Relaxed surfaces of AgLi7Co8O32C32 (R3m)

Miller indices refer to the conventional cell with roughly a = 15.7 Å, c = 19.3 Å. A slab's termination, or an adsorbate's site, needn't be the most stable one. Unless it was free, the lattice is the bulk crystal's, which may come from another functional.

A (0001) slab (2 Ag, 64 C, 16 Co, 14 Li and 64 O atoms), relaxed in r2SCAN with the first 68 atoms held:
160
Lattice="15.8662 0 0 7.9331 13.7405 0 0 0 28.5375" pbc="T T F"
C 7.933 4.58 11.477
Li 4.107 2.371 11.599
Li 11.759 2.371 11.599
Li 7.933 8.998 11.599
C 15.866 4.834 11.782
Li 15.866 9.16 11.839
C 12.12 11.323 11.782
C 19.613 11.323 11.782
Ag 0 0 12.948
Co 7.933 4.58 13.241
O 4.104 2.369 13.518
O 11.762 2.369 13.518
Co 15.866 4.755 13.51
O 7.933 9.002 13.518
Co 12.051 11.363 13.51
Co 19.681 11.363 13.51
C 7.933 2.946 13.791
C 6.518 5.397 13.791
C 9.348 5.397 13.791
O 15.866 9.16 13.828
C 15.866 3.09 14.011
C 10.609 12.195 14.011
C 21.123 12.195 14.011
C 14.436 5.515 14.12
C 17.297 5.515 14.12
C 11.994 9.744 14.12
C 19.738 9.744 14.12
C 13.425 12.222 14.12
C 18.308 12.222 14.12
O 7.933 1.844 14.178
O 5.564 5.948 14.178
O 10.302 5.948 14.178
O 15.866 1.976 14.338
O 9.644 12.753 14.338
O 22.088 12.753 14.338
O 13.469 6.017 14.528
O 18.264 6.017 14.528
O 11.945 8.655 14.528
O 19.787 8.655 14.528
O 14.343 12.808 14.528
O 17.389 12.808 14.528
C 4.101 2.367 14.681
C 11.766 2.367 14.681
C 7.933 9.006 14.681
Li 7.933 0.145 15.02
Li 4.092 6.798 15.02
Li 11.774 6.798 15.02
C 15.866 9.16 14.982
Co 4.056 2.342 16.412
Co 11.81 2.342 16.412
Co 7.933 9.057 16.412
O 0 0 16.647
Co 15.866 9.16 16.714
O 7.933 0.306 16.937
C 4.014 0.694 16.938
C 11.852 0.694 16.938
C 2.608 3.129 16.938
C 13.258 3.129 16.938
O 4.232 6.717 16.937
O 11.635 6.717 16.937
C 6.527 9.917 16.938
C 9.339 9.917 16.938
C 5.439 3.14 17.082
C 10.427 3.14 17.082
C 7.933 7.46 17.082
C 15.866 7.462 17.153
C 14.396 10.009 17.153
C 17.337 10.009 17.153
O 12.252 7.074 7.403
O 19.48 7.074 7.403
O 15.866 13.334 7.403
O 0 0 7.529
C 12.154 7.017 8.541
C 19.579 7.017 8.541
C 15.866 13.447 8.541
C 0 0 8.669
O 7.933 4.58 10.336
Co 11.999 6.927 10.308
Co 19.734 6.927 10.308
Co 15.866 13.626 10.308
Co 0 0 10.433
O 15.866 4.881 10.639
O 12.16 11.3 10.639
O 19.572 11.3 10.639
C 6.527 0.757 10.761
C 9.339 0.757 10.761
C 1.474 0.851 10.832
C 14.392 0.851 10.832
C 3.919 5.274 10.761
C 11.947 5.274 10.761
C 5.325 7.71 10.761
C 10.541 7.71 10.761
C 7.933 12.038 10.832
C 13.358 7.712 11.003
C 18.375 7.712 11.003
C 15.866 12.057 11.003
O 2.461 1.421 11.055
O 5.582 1.354 11.107
O 10.284 1.354 11.107
O 13.405 1.421 11.055
O 3.964 4.157 11.107
O 11.902 4.157 11.107
O 6.314 8.229 11.107
O 9.552 8.229 11.107
O 7.933 10.899 11.055
O 14.271 8.24 11.508
O 17.461 8.24 11.508
O 15.866 11.002 11.508
Li 15.866 4.512 16.37
Li 11.841 11.484 16.37
Li 19.892 11.484 16.37
Li 7.933 4.58 16.611
O 14.255 3.663 17.217
O 17.478 3.663 17.217
O 10.299 10.514 17.217
O 21.433 10.514 17.217
O 11.911 13.305 17.217
O 19.822 13.305 17.217
O 15.866 6.311 17.298
O 13.398 10.585 17.298
O 18.334 10.585 17.298
O 6.394 3.692 17.462
O 9.472 3.692 17.462
O 7.933 6.357 17.462
C 0 0 17.794
C 7.933 0.108 18.085
C 4.06 6.816 18.085
C 11.806 6.816 18.085
Ag 15.866 9.16 19.248
Co 0 0 19.54
Li 3.987 2.302 19.738
Li 11.88 2.302 19.738
Li 7.933 9.137 19.738
Co 7.933 0 19.799
Co 3.966 6.87 19.799
Co 11.9 6.87 19.799
C 1.434 0.828 20.005
C 14.432 0.828 20.005
C 7.933 12.084 20.005
O 2.426 1.401 20.237
O 13.44 1.401 20.237
O 7.933 10.939 20.237
C 6.492 0.825 20.26
C 9.375 0.825 20.26
C 3.96 5.209 20.26
C 11.906 5.209 20.26
C 5.402 7.706 20.26
C 10.464 7.706 20.26
O 5.504 1.415 20.45
O 10.362 1.415 20.45
O 3.977 4.06 20.45
O 11.889 4.06 20.45
C 13.313 7.687 20.418
C 18.419 7.687 20.418
O 6.406 8.266 20.45
O 9.46 8.266 20.45
C 15.866 12.108 20.418
O 14.259 8.232 20.813
O 17.474 8.232 20.813
O 15.866 11.016 20.813

A (01-12) slab (2 Ag, 64 C, 16 Co, 14 Li and 64 O atoms), relaxed in r2SCAN with the first 82 atoms held:
160
Lattice="11.1278 0 0 0 15.8662 0 0 0 31.1457" pbc="T T F"
O 0.745 7.933 11.922
O 0.945 0 11.979
O 6.245 0 12.005
Ag 9.657 0 11.957
C 1.462 4.101 12.039
C 1.462 11.766 12.039
O 6.403 7.933 12.113
C 7.005 4.187 12.369
C 7.005 11.679 12.369
Li 4.987 0 13.539
O 3.997 1.629 13.453
C 3.37 2.608 13.464
Co 2.423 4.056 13.478
Co 2.423 11.81 13.478
C 3.37 13.258 13.464
O 3.997 14.238 13.453
C 3.461 5.439 13.577
Li 5.257 7.933 13.644
Li 10.952 7.933 13.579
C 3.461 10.427 13.577
O 9.632 1.711 13.662
C 8.988 2.676 13.709
O 4.164 6.363 13.657
O 4.164 9.503 13.657
C 8.988 13.19 13.709
O 9.632 14.155 13.662
Co 8.019 4.118 13.769
C 9.072 5.492 13.783
O 9.786 6.41 13.787
O 9.786 9.456 13.787
C 9.072 10.375 13.783
Co 8.019 11.748 13.769
C 1.365 4.014 14.847
C 1.365 11.852 14.847
O 0.629 0 15.001
O 6.079 0 15.116
O 1.046 7.933 15.067
C 7.032 4.061 15.19
C 7.032 11.805 15.19
O 6.386 7.933 15.282
O 0.649 3.977 15.763
O 0.649 11.889 15.763
C 1.281 0 15.946
C 6.743 0 16.072
O 6.368 4.012 16.145
C 1.663 7.933 16.053
O 6.368 11.854 16.145
C 7.041 7.933 16.231
Li 10.659 3.826 17.301
Li 10.659 12.04 17.301
Co 2.282 0 17.398
C 3.267 1.415 17.387
C 8.774 1.406 17.412
O 9.455 2.348 17.364
O 3.94 2.369 17.393
O 9.563 5.477 17.391
O 9.563 10.389 17.391
O 3.94 13.497 17.393
O 9.455 13.518 17.364
C 3.267 14.451 17.387
C 8.774 14.46 17.412
Co 7.768 0 17.467
C 8.973 6.463 17.537
Co 2.579 7.933 17.521
C 8.973 9.404 17.537
Li 5.117 3.841 17.604
O 4.196 5.535 17.642
C 3.551 6.502 17.591
C 3.551 9.364 17.591
O 4.196 10.331 17.642
Li 5.117 12.026 17.604
Co 8.024 7.933 17.657
C 1.249 0 18.779
C 6.834 0 18.926
O 0.62 3.829 18.882
C 1.493 7.933 18.878
O 0.62 12.037 18.882
C 6.876 7.933 18.983
O 6.14 3.702 19.228
O 6.14 12.165 19.228
O 0.761 7.933 19.78
Ag 9.473 7.933 19.758
O 0.499 7.933 7.119
O 1.017 0 7.267
O 5.911 7.933 7.414
O 6.494 0 7.523
C 1.192 7.933 8.032
C 1.684 0 8.202
C 6.667 7.933 8.275
C 7.168 0 8.443
O 9.532 5.6 9.421
O 9.532 10.266 9.421
O 9.752 2.438 9.524
C 3.23 6.524 9.498
C 8.83 6.536 9.48
Co 2.245 7.933 9.462
C 3.23 9.342 9.498
C 8.83 9.33 9.48
O 9.752 13.428 9.524
O 3.9 5.573 9.625
Co 7.84 7.933 9.604
O 3.9 10.293 9.625
Co 2.677 0 9.665
C 3.631 1.428 9.739
C 9.148 1.457 9.695
Li 10.609 4.131 9.739
Li 10.609 11.735 9.739
C 3.631 14.438 9.739
C 9.148 14.409 9.695
Co 8.211 0 9.862
O 4.268 2.403 9.864
O 4.268 13.463 9.864
Li 4.645 4.115 10.534
Li 4.645 11.752 10.534
C 1.305 7.933 10.899
C 1.625 0 11.035
O 0.813 4.113 11.069
C 6.969 7.933 11.092
O 0.813 11.753 11.069
C 7.061 0 11.182
O 6.296 4.236 11.442
O 6.296 11.63 11.442
O 0.569 0 19.726
O 6.053 7.933 19.797
O 6.221 0 19.913
C 1.252 3.818 19.865
C 1.252 12.048 19.865
C 6.851 3.79 20.153
C 6.851 12.076 20.153
Li 4.539 7.933 21.011
Li 10.573 0 21.245
Li 4.959 0 21.324
Co 2.213 3.849 21.293
C 3.143 5.291 21.322
O 3.787 6.269 21.308
O 3.787 9.597 21.308
C 3.143 10.575 21.322
Co 2.213 12.017 21.293
C 3.258 2.489 21.421
O 9.577 6.25 21.436
O 9.577 9.616 21.436
C 3.258 13.377 21.421
O 3.992 1.581 21.501
Co 7.904 3.884 21.509
C 8.893 5.305 21.478
C 8.893 10.561 21.478
Co 7.904 11.982 21.509
O 3.992 14.285 21.501
O 9.645 1.58 21.592
C 8.934 2.51 21.576
C 8.934 13.356 21.576
O 9.645 14.286 21.592
C 1.121 3.852 22.691
C 1.121 12.015 22.691
C 6.896 3.942 22.964
C 6.896 11.924 22.964
O 0.416 3.851 23.593
O 0.416 12.015 23.593
O 6.229 3.971 23.896
O 6.229 11.895 23.896

A (02-21) slab (2 Ag, 64 C, 16 Co, 14 Li and 64 O atoms), relaxed in r2SCAN with the first 68 atoms held:
160
Lattice="15.6068 0 0 -7.5419 13.6635 0 0 0 28.8673" pbc="T T F"
C 2.349 7.825 11.541
C 1.458 0.801 11.562
C 3.743 5.359 11.561
C 5.182 7.797 11.561
C 8.069 12 11.562
C 9.262 0.91 11.716
C 11.744 5.115 11.716
C -2.528 7.596 11.704
C 0.193 12.206 11.704
C 6.442 1.059 11.764
O -0.207 4.716 11.758
C 10.25 7.512 11.764
O 3.836 11.566 11.758
O 7.796 4.61 11.905
O -3.943 11.539 11.908
Co 3.777 6.982 12.142
Co -7.528 13.655 12.069
Co 7.818 0.167 12.316
Co 11.696 6.738 12.316
Li -0.145 4.855 13.659
Li 3.745 11.444 13.659
C 15.538 0.041 13.805
Li 7.757 4.633 13.817
C 3.743 7.003 13.866
Li -4.059 11.608 13.888
C 7.807 0.107 14.046
C 11.744 6.777 14.046
O 1.407 3.935 14.315
O 5.299 10.53 14.315
O -1.708 3.86 14.368
O -0.207 6.607 14.41
O -5.623 10.64 14.393
O 2.18 10.652 14.41
O 3.86 13.294 14.368
O -3.967 13.445 14.393
O 6.2 3.729 14.462
O 9.368 3.682 14.495
O 7.796 6.434 14.462
O -2.504 10.69 14.539
C 2.346 3.377 14.713
C 6.242 9.978 14.713
C 11.562 0.68 14.83
C 3.638 0.881 14.766
C 5.197 3.248 14.805
C 13.057 3.213 14.83
C 7.733 7.544 14.805
C -0.181 7.686 14.843
C 1.248 10.108 14.843
C 9.052 10.053 14.766
C 10.302 3.131 14.888
C -1.561 10.133 14.931
O 15.476 0.077 14.964
O 3.733 7.008 15.033
O 7.794 0.059 15.208
O 11.78 6.812 15.208
Co 3.717 2.516 15.327
Co 7.658 9.194 15.327
Co 11.704 2.304 15.478
Co -0.145 9.298 15.472
Ag 13.771 1.084 16.348
Li 3.916 6.9 16.917
C 3.638 2.514 17.055
Li -3.887 7.047 17.122
C 7.622 9.264 17.055
Li 0.017 13.662 17.122
C 11.562 2.388 17.224
C -0.07 9.254 17.202
O 5.516 5.956 17.42
O -2.656 5.768 8.321
O 2.183 6.176 8.323
O 3.713 8.768 8.323
O 1.731 13.201 8.321
O 0.142 1.691 8.363
O 7.511 1.944 8.354
C -1.622 5.24 8.444
O 9.993 6.148 8.354
O 5.133 6.182 8.444
O -3.902 8.49 8.4
C 2.693 12.551 8.444
O -5.939 12.718 8.356
O 6.653 12.722 8.363
O -1.254 12.976 8.4
C 0.042 2.845 8.493
C 7.526 3.094 8.548
C 1.253 5.49 8.458
C 8.993 5.58 8.548
C 3.864 9.913 8.458
C -4.959 12.139 8.546
C 5.594 12.252 8.493
C 6.12 5.6 8.63
C -3.702 9.616 8.593
C -2.143 12.258 8.593
Co -0.118 4.524 8.894
Co 4.048 11.581 8.894
Co 7.569 4.744 9.043
Co -3.533 11.297 9.059
Li 7.79 0.294 9.268
Li 11.572 6.701 9.268
Li 3.631 7.069 9.269
Li -7.523 13.653 9.261
Ag -1.537 10.119 10.083
C -0.157 4.614 10.604
C 3.95 11.571 10.604
C 7.679 4.68 10.752
C -3.744 11.422 10.78
O 1.445 8.359 11.067
O -1.587 8.109 11.247
O 0.198 11.134 11.247
O 2.45 1.371 11.335
O 3.741 4.223 11.282
O 6.175 8.347 11.282
O 8.049 10.856 11.335
O 10.241 1.444 11.374
O 11.75 4 11.374
O 5.487 1.659 11.468
O 9.264 8.058 11.468
C 14.161 0.854 11.733
O 13.161 1.444 11.654
Li 3.836 2.505 12.41
Li 7.725 9.095 12.41
Li 11.661 2.329 12.458
O 0.107 2.197 16.92
O 6.193 12.508 16.92
O -4.211 8.9 17.145
O -1.762 13.049 17.145
O 7.847 1.831 17.44
O 10.254 5.909 17.44
O 2.381 6.038 17.519
O 3.929 8.661 17.519
C -4.181 10.018 17.511
C -2.726 12.483 17.511
C 0.037 3.179 17.563
C 5.3 12.095 17.563
O -6.569 13.089 17.56
O -2.294 6.289 17.725
O 1.451 12.633 17.725
C 7.85 2.934 17.83
C 6.461 5.398 17.818
C 9.289 5.373 17.83
C -5.591 12.512 17.757
C 1.421 5.513 17.926
C 3.925 9.755 17.926
C -1.379 5.625 18.027
C 2.473 12.153 18.027
Co -4.103 11.634 18.07
O 3.587 2.513 18.193
O 7.598 9.309 18.193
O 11.412 2.476 18.35
O -0.011 9.218 18.344
Co 7.868 4.568 18.351
Co 0.002 4.673 18.395
Co 3.975 11.403 18.395
C -3.985 11.564 19.833
C 7.861 4.572 20.13
C 0.033 4.373 20.152
C 4.252 11.521 20.152
O -3.894 11.51 20.973
O 0.058 4.181 21.277
O 7.859 4.573 21.272
O 4.433 11.592 21.277
